Relaxed structures: Pm-3m CsPbF3(110) on P63mc CdS(11-20)

3 cells of CsPbF3(110) on 2 of CdS(11-20), with [1-10] along [0001]; the film is strained by −0.2% and −0.4% in the plane and +0.5% along its normal. The learned potential PET-MAD placed the film on the substrate, for up to three pairs of terminations. DFT then relaxed up to 6 Å on each side of the interface, with the rest of the substrate held and the rest of the film rigid, and the same atoms of each slab alone.

The strained slab of Pm-3m CsPbF3(110) alone (18 Cs, 54 F and 18 Pb atoms), relaxed in r2SCAN+rVV10:
90
Lattice="6.7608 0 0 0 14.3734 0 0 0 32" pbc="T T F"
F 1.145 1.909 6.819
F 1.147 6.693 6.819
F 1.147 11.49 6.819
Pb 5.775 1.908 7.511
Pb 5.777 6.7 7.512
Pb 5.778 11.49 7.512
Cs 2.338 4.302 7.823
Cs 2.333 9.092 7.82
Cs 2.333 13.885 7.822
F 5.887 4.306 7.911
F 5.912 9.097 7.913
F 5.898 13.888 7.908
F 3.969 1.896 9.223
F 3.969 6.706 9.222
F 3.969 11.479 9.22
F 0.094 1.912 9.433
F 0.094 6.695 9.434
F 0.094 11.499 9.435
Pb 2.169 1.903 10.904
Cs 5.517 4.302 10.944
Pb 2.169 6.696 10.903
Cs 5.524 9.095 10.943
Pb 2.169 11.486 10.904
Cs 5.518 13.887 10.942
F 2.245 4.298 11.133
F 2.215 9.092 11.138
F 2.233 13.883 11.137
F 0.451 1.891 12.558
F 3.816 1.905 12.599
F 0.451 6.683 12.558
F 3.816 6.697 12.599
F 0.451 11.474 12.558
F 3.816 11.488 12.599
Pb 5.515 1.902 14.28
Cs 2.116 4.294 14.285
F 5.46 4.299 14.282
Pb 5.515 6.693 14.28
Cs 2.116 9.085 14.285
F 5.46 9.091 14.282
Pb 5.515 11.484 14.28
Cs 2.116 13.877 14.285
F 5.46 13.882 14.282
F 0.435 1.905 16.012
F 3.831 1.891 15.971
F 0.435 6.697 16.012
F 3.831 6.683 15.971
F 0.435 11.488 16.012
F 3.831 11.474 15.971
Pb 2.135 1.902 17.693
F 2.079 4.299 17.695
Cs 5.496 4.294 17.698
Pb 2.135 6.693 17.693
F 2.079 9.091 17.695
Cs 5.496 9.085 17.698
Pb 2.135 11.484 17.693
F 2.079 13.882 17.695
Cs 5.496 13.877 17.698
F 0.451 1.891 19.384
F 3.816 1.905 19.424
F 0.451 6.683 19.384
F 3.816 6.697 19.424
F 0.451 11.474 19.384
F 3.816 11.488 19.424
F 5.578 4.3 20.868
F 5.578 9.091 20.868
F 5.578 13.882 20.868
Cs 2.146 4.303 21.042
Cs 2.146 9.094 21.042
Cs 2.146 13.885 21.042
Pb 5.551 1.903 21.089
Pb 5.551 6.695 21.089
Pb 5.551 11.486 21.089
F 3.503 1.903 22.577
F 3.503 6.694 22.577
F 3.503 11.485 22.577
F 0.566 1.894 22.78
F 0.566 6.685 22.78
F 0.566 11.476 22.78
F 2.492 4.299 24.099
F 2.492 9.09 24.099
F 2.492 13.881 24.099
Cs 5.695 4.298 24.192
Cs 5.695 9.089 24.192
Cs 5.695 13.88 24.192
Pb 2.382 1.901 24.492
Pb 2.382 6.692 24.492
Pb 2.382 11.483 24.492
F 4.51 1.903 25.221
F 4.51 6.694 25.221
F 4.51 11.485 25.221
